Relaxed structures from a DFT study of Zn(C2H5)2 adsorbed on Mo(110) precovered with 8.0 Cl per nm²

They can include metastable forms and reference structures, such as a clean host or a free molecule. Learned potentials proposed many of the starting structures, and made any amorphous part.

A slab (C4Cl9H10Mo64Zn), relaxed in rev-vdW-DF2 with the first 32 atoms held:
88
Lattice="10.9074 0 0 -3.6358 10.2836 0 0 0 25" pbc="T T F"
Mo 0 0 6
Mo 2.727 0 6
Mo 5.454 0 6
Mo 8.181 0 6
Mo -0.909 2.571 6
Mo 1.818 2.571 6
Mo 4.545 2.571 6
Mo 7.272 2.571 6
Mo -1.818 5.142 6
Mo 0.909 5.142 6
Mo 3.636 5.142 6
Mo 6.363 5.142 6
Mo -2.727 7.713 6
Mo 0 7.713 6
Mo 2.727 7.713 6
Mo 5.454 7.713 6
Mo 0.909 1.285 8.226
Mo 3.636 1.285 8.226
Mo 6.363 1.285 8.226
Mo 9.089 1.285 8.226
Mo 0 3.856 8.226
Mo 2.727 3.856 8.226
Mo 5.454 3.856 8.226
Mo 8.181 3.856 8.226
Mo -0.909 6.427 8.226
Mo 1.818 6.427 8.226
Mo 4.545 6.427 8.226
Mo 7.272 6.427 8.226
Mo -1.818 8.998 8.226
Mo 0.909 8.998 8.226
Mo 3.636 8.998 8.226
Mo 6.363 8.998 8.226
Mo -1.816 5.148 10.39
Mo 0.901 5.151 10.437
Mo -2.714 7.712 10.438
Mo -0.01 7.719 10.403
Mo 2.716 7.718 10.44
Mo -0.902 10.272 10.436
Mo 1.813 10.281 10.391
Mo 8.177 0.016 10.456
Mo 10.901 0.005 10.502
Mo 1.829 2.568 10.51
Mo 4.546 2.561 10.511
Mo 7.275 2.568 10.457
Mo 9.983 2.568 10.458
Mo 3.647 5.133 10.539
Mo 6.374 5.145 10.509
Mo 5.459 7.702 10.505
Mo -0.97 6.417 12.512
Mo 0.888 9.063 12.513
Mo 1.01 1.242 12.583
Mo 6.32 1.153 12.559
Mo 0.01 3.867 12.626
Mo 2.701 3.881 12.637
Mo 8.287 3.943 12.557
Mo 4.516 6.441 12.634
Mo 6.423 8.922 12.575
Mo 3.633 8.986 12.627
Mo 1.71 6.5 12.706
Mo 3.6 1.308 12.757
Mo 9.014 1.333 12.772
Mo 5.523 3.809 12.793
Mo 7.238 6.458 12.751
Mo -1.831 9.012 12.801
H -2.846 9.486 14.437
Cl 7.324 2.538 14.465
Cl 4.997 0.111 14.579
Cl -0.185 2.065 14.566
Cl 3.894 2.996 14.629
Cl 1.355 4.811 14.568
Cl 5.747 5.621 14.628
Cl 8.821 5.558 14.578
Cl 3.19 7.399 14.558
Cl 5.273 9.766 14.586
Zn -0.21 7.873 14.791
C -2.013 9.028 15.11
H -2.543 8.177 15.574
H 2.427 0.688 15.716
C -1.703 10.095 16.155
H 1.355 6.803 16.533
H 1.003 0.163 16.637
C 0.468 7.446 16.621
H -1.056 9.697 16.95
H 0.82 8.412 17.023
H -0.858 5.808 17.21
C -0.557 6.808 17.559
H -1.476 7.408 17.654
H -0.152 6.683 18.579

A slab (C4Cl9H10Mo64Zn), relaxed in rev-vdW-DF2 with the first 32 atoms held:
88
Lattice="10.9074 0 0 -3.6358 10.2836 0 0 0 25" pbc="T T F"
Mo 0 0 6
Mo 2.727 0 6
Mo 5.454 0 6
Mo 8.181 0 6
Mo -0.909 2.571 6
Mo 1.818 2.571 6
Mo 4.545 2.571 6
Mo 7.272 2.571 6
Mo -1.818 5.142 6
Mo 0.909 5.142 6
Mo 3.636 5.142 6
Mo 6.363 5.142 6
Mo -2.727 7.713 6
Mo 0 7.713 6
Mo 2.727 7.713 6
Mo 5.454 7.713 6
Mo 0.909 1.285 8.226
Mo 3.636 1.285 8.226
Mo 6.363 1.285 8.226
Mo 9.089 1.285 8.226
Mo 0 3.856 8.226
Mo 2.727 3.856 8.226
Mo 5.454 3.856 8.226
Mo 8.181 3.856 8.226
Mo -0.909 6.427 8.226
Mo 1.818 6.427 8.226
Mo 4.545 6.427 8.226
Mo 7.272 6.427 8.226
Mo -1.818 8.998 8.226
Mo 0.909 8.998 8.226
Mo 3.636 8.998 8.226
Mo 6.363 8.998 8.226
Mo 1.818 2.571 10.446
Mo 6.35 5.148 10.442
Mo 2.738 7.702 10.444
Mo 8.17 7.723 10.441
Mo 4.558 10.277 10.443
Mo 2.73 0.004 10.458
Mo 5.429 0.018 10.481
Mo -0.907 2.576 10.457
Mo 4.543 2.566 10.457
Mo 7.271 2.571 10.463
Mo -1.794 5.125 10.482
Mo 0.906 5.14 10.459
Mo 3.65 5.159 10.458
Mo -0.001 7.713 10.461
Mo 5.454 7.712 10.545
Mo 7.258 10.264 10.457
Mo 6.393 1.248 12.542
Mo 0.933 1.323 12.527
Mo 2.701 3.819 12.53
Mo 8.149 3.893 12.54
Mo -0.955 6.445 12.54
Mo 0.954 8.981 12.538
Mo 9.121 1.308 12.667
Mo 5.417 3.831 12.669
Mo 1.809 6.388 12.663
Mo 4.513 6.373 12.651
Mo 7.337 6.384 12.684
Mo -1.809 9.037 12.666
Mo 3.571 9.048 12.683
Mo 6.4 9.048 12.654
Mo 3.579 1.327 12.929
Mo 0.057 3.817 12.926
Cl 5.361 2.11 14.61
Cl 1.808 2.555 14.603
Cl 9.182 3.037 14.61
Cl 5.846 5.456 14.585
Cl 0.199 5.763 14.609
Cl 3.217 7.328 14.577
Cl 7.707 8.102 14.59
Cl -0.211 9.663 14.602
Cl 5.078 9.968 14.583
H 2.999 4.94 16.164
H 2.328 9.777 16.174
C 3.052 4.887 17.263
C 2.3 9.619 17.266
H 2.929 3.826 17.539
H 4.077 5.177 17.544
H 0.983 5.456 17.635
Zn 2.14 7.694 17.568
H 4.467 9.812 17.595
H 1.373 10.106 17.614
H 7.229 1.067 17.676
C 1.996 5.78 17.931
C 3.523 10.276 17.922
H 2.038 5.655 19.027
H 3.491 10.199 19.02

A slab (C4Cl9H10Mo64Zn), relaxed in rev-vdW-DF2 with the first 32 atoms held:
88
Lattice="10.9074 0 0 -3.6358 10.2836 0 0 0 25" pbc="T T F"
Mo 0 0 6
Mo 2.727 0 6
Mo 5.454 0 6
Mo 8.181 0 6
Mo -0.909 2.571 6
Mo 1.818 2.571 6
Mo 4.545 2.571 6
Mo 7.272 2.571 6
Mo -1.818 5.142 6
Mo 0.909 5.142 6
Mo 3.636 5.142 6
Mo 6.363 5.142 6
Mo -2.727 7.713 6
Mo 0 7.713 6
Mo 2.727 7.713 6
Mo 5.454 7.713 6
Mo 0.909 1.285 8.226
Mo 3.636 1.285 8.226
Mo 6.363 1.285 8.226
Mo 9.089 1.285 8.226
Mo 0 3.856 8.226
Mo 2.727 3.856 8.226
Mo 5.454 3.856 8.226
Mo 8.181 3.856 8.226
Mo -0.909 6.427 8.226
Mo 1.818 6.427 8.226
Mo 4.545 6.427 8.226
Mo 7.272 6.427 8.226
Mo -1.818 8.998 8.226
Mo 0.909 8.998 8.226
Mo 3.636 8.998 8.226
Mo 6.363 8.998 8.226
Mo 7.268 2.557 10.445
Mo -1.812 5.136 10.4
Mo 6.369 5.146 10.441
Mo -2.711 7.723 10.411
Mo -0.015 7.71 10.406
Mo -0.896 10.269 10.433
Mo 1.813 10.275 10.399
Mo -0.003 0.011 10.497
Mo 8.179 0.02 10.46
Mo 1.808 2.587 10.524
Mo 4.548 2.557 10.494
Mo 9.983 2.578 10.502
Mo 0.896 5.148 10.479
Mo 3.634 5.139 10.529
Mo 2.72 7.712 10.46
Mo 5.439 7.715 10.485
Mo 8.211 3.89 12.548
Mo -1.002 6.414 12.538
Mo 6.421 8.935 12.547
Mo 0.888 9.052 12.517
Mo 1.036 1.235 12.572
Mo 6.364 1.181 12.568
Mo 2.726 3.868 12.633
Mo 7.213 6.44 12.583
Mo 3.64 9.001 12.643
Mo 3.615 1.302 12.749
Mo 5.47 3.9 12.72
Mo 4.548 6.432 12.659
Mo 1.719 6.504 12.714
Mo 9.036 1.304 12.802
Mo -0.048 3.906 12.823
Mo -1.832 8.981 12.799
H -2.862 9.423 14.43
Cl 7.456 2.374 14.522
Cl 4.969 0.081 14.58
Cl -0.106 2.02 14.589
Cl 4.01 3.002 14.606
Cl 1.53 4.792 14.594
Cl -1.568 5.032 14.57
Cl 5.98 5.671 14.632
Cl 3.252 7.387 14.571
Cl 5.329 9.723 14.605
Zn -0.213 7.826 14.79
C -2.031 8.966 15.104
H -2.561 8.111 15.56
H 2.402 0.627 15.717
C -1.721 10.028 16.154
H 1.329 6.741 16.545
H 0.987 0.086 16.645
C 0.46 7.409 16.626
H -1.063 9.632 16.941
H 0.84 8.372 17.011
H -0.915 5.821 17.248
C -0.578 6.816 17.579
H -1.478 7.446 17.672
H -0.169 6.693 18.597

A slab (C4Cl9H10Mo64Zn), relaxed in rev-vdW-DF2 with the first 32 atoms held:
88
Lattice="10.9074 0 0 -3.6358 10.2836 0 0 0 25" pbc="T T F"
Mo 0 0 6
Mo 2.727 0 6
Mo 5.454 0 6
Mo 8.181 0 6
Mo -0.909 2.571 6
Mo 1.818 2.571 6
Mo 4.545 2.571 6
Mo 7.272 2.571 6
Mo -1.818 5.142 6
Mo 0.909 5.142 6
Mo 3.636 5.142 6
Mo 6.363 5.142 6
Mo -2.727 7.713 6
Mo 0 7.713 6
Mo 2.727 7.713 6
Mo 5.454 7.713 6
Mo 0.909 1.285 8.226
Mo 3.636 1.285 8.226
Mo 6.363 1.285 8.226
Mo 9.089 1.285 8.226
Mo 0 3.856 8.226
Mo 2.727 3.856 8.226
Mo 5.454 3.856 8.226
Mo 8.181 3.856 8.226
Mo -0.909 6.427 8.226
Mo 1.818 6.427 8.226
Mo 4.545 6.427 8.226
Mo 7.272 6.427 8.226
Mo -1.818 8.998 8.226
Mo 0.909 8.998 8.226
Mo 3.636 8.998 8.226
Mo 6.363 8.998 8.226
Mo 5.449 0.005 10.4
Mo 0.898 5.148 10.441
Mo 9.084 5.144 10.399
Mo -2.71 7.708 10.434
Mo -0.008 7.717 10.408
Mo 2.717 7.722 10.444
Mo -0.897 10.269 10.433
Mo 8.177 0.017 10.463
Mo 10.904 0.003 10.5
Mo 1.828 2.569 10.506
Mo 4.543 2.561 10.496
Mo 7.281 2.564 10.46
Mo 9.982 2.567 10.466
Mo 3.634 5.142 10.528
Mo 6.372 5.147 10.494
Mo 5.457 7.702 10.502
Mo -0.97 6.407 12.514
Mo 0.896 9.068 12.514
Mo 1.024 1.232 12.574
Mo 6.346 1.199 12.581
Mo -0.01 3.858 12.626
Mo 2.695 3.882 12.642
Mo 8.252 3.903 12.578
Mo 4.513 6.446 12.637
Mo 6.436 8.911 12.566
Mo 3.633 9.007 12.625
Mo 5.449 3.859 12.707
Mo 7.242 6.44 12.746
Mo 1.717 6.493 12.708
Mo 3.618 1.311 12.752
Mo 9.042 1.311 12.809
Mo -1.829 9.01 12.804
H -2.832 9.488 14.439
Cl 7.483 2.425 14.52
Cl 4.998 0.11 14.58
Cl -0.138 2.041 14.572
Cl 3.907 2.993 14.627
Cl 1.355 4.805 14.567
Cl 5.753 5.608 14.624
Cl 8.82 5.559 14.58
Cl 3.195 7.401 14.555
Cl 5.315 9.729 14.596
Zn -0.203 7.863 14.789
C -2.004 9.022 15.11
H -2.538 8.173 15.571
H 2.441 0.678 15.729
C -1.689 10.082 16.162
H 1.363 6.79 16.528
H 1.019 0.146 16.649
C 0.474 7.429 16.619
H 0.823 8.395 17.027
H -1.04 9.677 16.951
H -0.846 5.783 17.197
C -0.55 6.782 17.551
H -1.472 7.378 17.646
H -0.147 6.655 18.571

A slab (C4Cl9H10Mo64Zn), relaxed in rev-vdW-DF2 with the first 32 atoms held:
88
Lattice="10.9074 0 0 -3.6358 10.2836 0 0 0 25" pbc="T T F"
Mo 0 0 6
Mo 2.727 0 6
Mo 5.454 0 6
Mo 8.181 0 6
Mo -0.909 2.571 6
Mo 1.818 2.571 6
Mo 4.545 2.571 6
Mo 7.272 2.571 6
Mo -1.818 5.142 6
Mo 0.909 5.142 6
Mo 3.636 5.142 6
Mo 6.363 5.142 6
Mo -2.727 7.713 6
Mo 0 7.713 6
Mo 2.727 7.713 6
Mo 5.454 7.713 6
Mo 0.909 1.285 8.226
Mo 3.636 1.285 8.226
Mo 6.363 1.285 8.226
Mo 9.089 1.285 8.226
Mo 0 3.856 8.226
Mo 2.727 3.856 8.226
Mo 5.454 3.856 8.226
Mo 8.181 3.856 8.226
Mo -0.909 6.427 8.226
Mo 1.818 6.427 8.226
Mo 4.545 6.427 8.226
Mo 7.272 6.427 8.226
Mo -1.818 8.998 8.226
Mo 0.909 8.998 8.226
Mo 3.636 8.998 8.226
Mo 6.363 8.998 8.226
Mo 1.817 2.572 10.445
Mo 6.349 5.149 10.444
Mo 2.739 7.701 10.444
Mo 8.17 7.724 10.438
Mo 4.558 10.275 10.445
Mo 2.73 0.005 10.457
Mo 5.43 0.017 10.481
Mo -0.908 2.576 10.458
Mo 4.543 2.566 10.456
Mo 7.272 2.571 10.463
Mo -1.793 5.125 10.481
Mo 0.905 5.139 10.459
Mo 3.649 5.16 10.459
Mo 0 7.713 10.461
Mo 5.454 7.712 10.546
Mo 7.256 10.263 10.456
Mo 6.395 1.247 12.541
Mo 0.93 1.323 12.524
Mo 2.701 3.82 12.531
Mo 8.151 3.891 12.538
Mo -0.955 6.447 12.538
Mo 0.958 8.979 12.538
Mo 9.119 1.306 12.668
Mo 5.415 3.83 12.666
Mo 1.811 6.391 12.667
Mo 4.512 6.374 12.656
Mo 7.342 6.39 12.681
Mo -1.81 9.036 12.663
Mo 3.571 9.041 12.687
Mo 6.399 9.048 12.656
Mo 3.58 1.33 12.921
Mo 0.057 3.819 12.926
Cl 5.36 2.11 14.605
Cl 1.79 2.549 14.597
Cl 9.181 3.037 14.611
Cl 5.872 5.458 14.572
Cl 0.191 5.767 14.611
Cl 3.214 7.308 14.597
Cl 7.71 8.109 14.591
Cl -0.212 9.676 14.591
Cl 5.072 9.966 14.589
H 3.446 4.677 15.991
H 2.371 9.527 16.233
H 3.621 3.341 17.142
C 3.425 4.426 17.063
H 1.258 4.282 17.223
H 0.211 8.747 17.331
C 2.2 9.634 17.315
H 5.499 0.389 17.483
H 4.28 4.942 17.527
C 2.091 4.82 17.71
Zn 1.665 6.725 17.695
C 1.182 8.611 17.838
H 3.181 9.53 17.805
H 2.075 4.498 18.766
H 0.983 8.795 18.909

A slab (C4Cl9H10Mo64Zn), relaxed in rev-vdW-DF2 with the first 32 atoms held:
88
Lattice="10.9074 0 0 -3.6358 10.2836 0 0 0 27.5" pbc="T T F"
Mo 0 0 6
Mo 2.727 0 6
Mo 5.454 0 6
Mo 8.181 0 6
Mo -0.909 2.571 6
Mo 1.818 2.571 6
Mo 4.545 2.571 6
Mo 7.272 2.571 6
Mo -1.818 5.142 6
Mo 0.909 5.142 6
Mo 3.636 5.142 6
Mo 6.363 5.142 6
Mo -2.727 7.713 6
Mo 0 7.713 6
Mo 2.727 7.713 6
Mo 5.454 7.713 6
Mo 0.909 1.285 8.226
Mo 3.636 1.285 8.226
Mo 6.363 1.285 8.226
Mo 9.089 1.285 8.226
Mo 0 3.856 8.226
Mo 2.727 3.856 8.226
Mo 5.454 3.856 8.226
Mo 8.181 3.856 8.226
Mo -0.909 6.427 8.226
Mo 1.818 6.427 8.226
Mo 4.545 6.427 8.226
Mo 7.272 6.427 8.226
Mo -1.818 8.998 8.226
Mo 0.909 8.998 8.226
Mo 3.636 8.998 8.226
Mo 6.363 8.998 8.226
Mo 8.185 0.008 10.433
Mo 7.253 2.566 10.425
Mo -1.817 5.148 10.441
Mo 0.909 5.147 10.43
Mo 2.721 7.738 10.419
Mo 1.811 10.264 10.443
Mo 10.895 0.017 10.487
Mo 1.808 2.575 10.504
Mo 4.535 2.569 10.484
Mo 9.987 2.583 10.465
Mo 3.655 5.115 10.499
Mo 6.381 5.136 10.509
Mo -2.697 7.702 10.451
Mo 0.032 7.723 10.475
Mo 5.469 7.714 10.46
Mo -0.901 10.266 10.45
Mo 6.406 1.312 12.534
Mo 4.504 6.449 12.525
Mo 1 1.213 12.63
Mo 8.152 3.778 12.594
Mo -0.025 3.875 12.647
Mo 2.681 3.904 12.632
Mo -0.892 6.408 12.558
Mo 6.465 8.902 12.59
Mo -1.893 9.045 12.63
Mo 3.651 9.026 12.636
Mo 3.684 1.273 12.664
Mo 9.073 1.269 12.675
Mo 1.889 6.43 12.655
Mo 7.228 6.407 12.729
Mo 0.902 9.055 12.686
Mo 5.466 3.813 12.936
Cl -0.28 2.154 14.524
Cl 8.704 5.371 14.532
Cl 2.308 8.126 14.541
Cl 5.211 9.693 14.547
Cl 6.973 2.618 14.629
Cl 3.806 2.903 14.587
Cl 1.397 4.918 14.614
Cl 5.559 5.781 14.629
Cl -0.781 8.094 14.578
Zn 2.854 0.291 15.565
H 5.518 0.47 15.636
H -3.321 10.003 15.849
C 4.71 0.313 16.362
C 1.111 0.047 16.528
H 1.169 9.564 16.743
H 0.826 1.032 16.932
H 4.723 2.36 17.159
H -2.038 8.318 17.251
C 4.785 1.318 17.51
C -2.305 9.311 17.646
H 5.738 1.229 18.063
H 3.975 1.174 18.242
H -3.218 9.176 18.254
H -1.502 9.614 18.337

A slab (Cl9Mo64), relaxed in rev-vdW-DF2 with the first 32 atoms held:
73
Lattice="10.9074 0 0 -3.6358 10.2836 0 0 0 25" pbc="T T F"
Mo 0 0 6
Mo 2.727 0 6
Mo 5.454 0 6
Mo 8.181 0 6
Mo -0.909 2.571 6
Mo 1.818 2.571 6
Mo 4.545 2.571 6
Mo 7.272 2.571 6
Mo -1.818 5.142 6
Mo 0.909 5.142 6
Mo 3.636 5.142 6
Mo 6.363 5.142 6
Mo -2.727 7.713 6
Mo 0 7.713 6
Mo 2.727 7.713 6
Mo 5.454 7.713 6
Mo 0.909 1.285 8.226
Mo 3.636 1.285 8.226
Mo 6.363 1.285 8.226
Mo 9.089 1.285 8.226
Mo 0 3.856 8.226
Mo 2.727 3.856 8.226
Mo 5.454 3.856 8.226
Mo 8.181 3.856 8.226
Mo -0.909 6.427 8.226
Mo 1.818 6.427 8.226
Mo 4.545 6.427 8.226
Mo 7.272 6.427 8.226
Mo -1.818 8.998 8.226
Mo 0.909 8.998 8.226
Mo 3.636 8.998 8.226
Mo 6.363 8.998 8.226
Mo 7.274 2.569 10.446
Mo 0.902 5.134 10.435
Mo -1.821 5.16 10.432
Mo -2.715 7.711 10.445
Mo 2.732 7.722 10.435
Mo -0.903 10.274 10.445
Mo 1.8 10.281 10.433
Mo 8.171 0.016 10.461
Mo 10.886 0.015 10.487
Mo 1.821 2.575 10.5
Mo 4.532 2.578 10.456
Mo 9.981 2.575 10.461
Mo 3.638 5.14 10.534
Mo 6.352 5.151 10.455
Mo -0.005 7.717 10.473
Mo 5.451 7.709 10.5
Mo 6.404 1.313 12.548
Mo 8.169 3.809 12.548
Mo 0.952 1.221 12.569
Mo -0.895 6.372 12.571
Mo 1.749 6.474 12.641
Mo 0.966 9.004 12.571
Mo 6.438 8.979 12.569
Mo 3.63 1.296 12.679
Mo 2.686 3.848 12.656
Mo -0.108 3.868 12.657
Mo 5.43 3.874 12.692
Mo 7.259 6.426 12.679
Mo 4.538 6.469 12.656
Mo -1.888 9.048 12.71
Mo 3.59 9.098 12.657
Mo 9.059 1.307 12.917
Cl -0.102 2.038 14.617
Cl 7.497 2.412 14.606
Cl 3.949 2.896 14.606
Cl 1.315 4.853 14.555
Cl 5.855 5.596 14.607
Cl -2.046 7.161 14.586
Cl 3.132 7.429 14.553
Cl 5.317 9.699 14.618
Cl -0.161 9.825 14.587
